Relaxed structures: Zn0.625Cd0.375Te/Hg0.25Zn0.75Te on Zn0.75Cd0.25Te(001)

Each layer is strained to the substrate's lattice, and an alloy is one quasirandom cell.

Bulk Hg0.25Zn0.75Te, strained in its (001) plane (4 Hg, 16 Te and 12 Zn atoms), relaxed in r2SCAN+rVV10:
32
Lattice="8.7639 0 0 0 8.7639 0 0 0 12.3873" pbc="T T T"
Zn 4.441 4.404 0.742
Zn 4.456 8.738 0.73
Hg 8.695 8.735 0.745
Zn 8.696 4.409 0.754
Te 2.186 4.382 2.124
Te 2.302 0.001 2.217
Te 6.567 4.394 2.352
Te 6.466 8.759 2.446
Hg 2.203 2.22 3.913
Zn 6.553 2.216 3.908
Hg 2.204 6.544 3.908
Zn 6.554 6.554 3.891
Te 4.481 2.199 5.548
Te 8.661 2.19 5.516
Te 4.496 6.566 5.519
Te 8.648 6.575 5.487
Zn 4.429 4.396 7
Zn 8.709 4.397 6.986
Zn 4.434 8.749 7.013
Zn 8.713 8.75 7
Te 2.195 4.482 8.393
Te 2.191 8.661 8.426
Te 6.561 4.384 8.54
Te 6.576 0 8.572
Hg 2.221 2.203 10.034
Zn 6.551 2.208 10.032
Zn 2.218 6.553 10.03
Zn 6.557 6.557 10.043
Te 8.76 6.467 11.489
Te 8.65 2.298 11.585
Te 4.399 6.569 11.578
Te 4.504 2.19 11.675

A superlattice of the two layers (7 Cd, 7 Hg, 48 Te and 34 Zn atoms), relaxed in r2SCAN:
96
Lattice="8.7639 0 0 0 8.7639 0 0 0 37.5325" pbc="T T T"
Zn 4.429 0.006 0.838
Zn 8.717 0.009 0.828
Zn 8.707 4.38 0.841
Cd 4.422 4.374 0.945
Te 2.185 0.005 2.277
Te 6.58 0.004 2.404
Te 2.053 4.38 2.425
Te 6.705 4.381 2.554
Zn 2.149 2.146 3.85
Zn 2.149 6.621 3.845
Zn 6.618 2.146 3.972
Zn 6.618 6.621 3.967
Te 4.341 2.19 5.33
Te 4.341 6.577 5.326
Te 0.048 2.083 5.461
Te 0.048 6.684 5.457
Zn 0.06 0.001 7.072
Cd 4.298 0 7.086
Cd 0.069 4.384 7.077
Cd 4.292 4.385 7.081
Te 6.676 0.001 8.568
Te 6.565 4.383 8.708
Te 2.064 0.001 8.8
Te 2.177 4.383 8.943
Zn 2.137 2.144 10.376
Cd 6.63 2.14 10.369
Zn 2.137 6.621 10.376
Cd 6.63 6.626 10.369
Te 4.285 2.05 11.9
Te 4.285 6.715 11.899
Te 0.102 2.181 12.065
Te 0.102 6.584 12.064
Cd 4.345 4.383 13.431
Zn 0.049 0 13.582
Zn 4.336 0 13.554
Zn 0.06 4.383 13.552
Te 6.566 -0.001 15.015
Te 6.641 4.384 15.035
Te 2.203 -0.001 15.137
Te 2.146 4.384 15.161
Zn 6.569 2.193 16.521
Zn 6.569 6.573 16.527
Zn 2.208 2.191 16.642
Zn 2.209 6.574 16.646
Te 8.727 2.274 18.035
Te 8.727 6.491 18.044
Te 4.432 2.192 18.099
Te 4.434 6.573 18.107
Zn 4.448 0.005 19.608
Zn 4.439 4.379 19.614
Zn 8.701 4.378 19.621
Hg 8.687 0.004 19.67
Te 2.187 4.379 21.011
Te 2.307 0.003 21.121
Te 6.57 4.371 21.228
Te 6.45 0.011 21.343
Hg 2.202 2.227 22.815
Zn 6.553 2.219 22.816
Hg 2.204 6.538 22.809
Zn 6.555 6.544 22.767
Te 8.662 2.192 24.424
Te 4.502 6.559 24.412
Te 8.644 6.571 24.383
Te 4.481 2.2 24.454
Zn 4.43 4.396 25.907
Zn 8.71 4.398 25.903
Zn 4.435 8.745 25.911
Zn 8.713 8.746 25.907
Te 2.2 4.479 27.305
Te 2.194 8.66 27.333
Te 6.558 4.382 27.452
Te 6.574 8.762 27.48
Zn 6.551 2.206 28.947
Zn 2.224 6.552 28.939
Hg 2.233 2.198 28.955
Zn 6.554 6.557 28.956
Te 0 6.457 30.393
Te 8.654 2.3 30.499
Te 4.4 6.571 30.501
Te 4.51 2.188 30.607
Hg 8.704 8.725 32.028
Zn 4.441 4.408 32.061
Zn 8.7 4.411 32.064
Zn 4.457 8.733 32.059
Te 2.185 4.388 33.451
Te 2.292 8.762 33.531
Te 6.573 4.408 33.676
Te 6.494 8.743 33.749
Hg 2.177 2.218 35.236
Zn 6.576 2.206 35.194
Hg 2.175 6.551 35.244
Zn 6.573 6.563 35.244
Te 4.496 2.129 36.815
Te 4.485 6.635 36.839
Te 8.646 2.202 36.855
Te 8.654 6.567 36.875
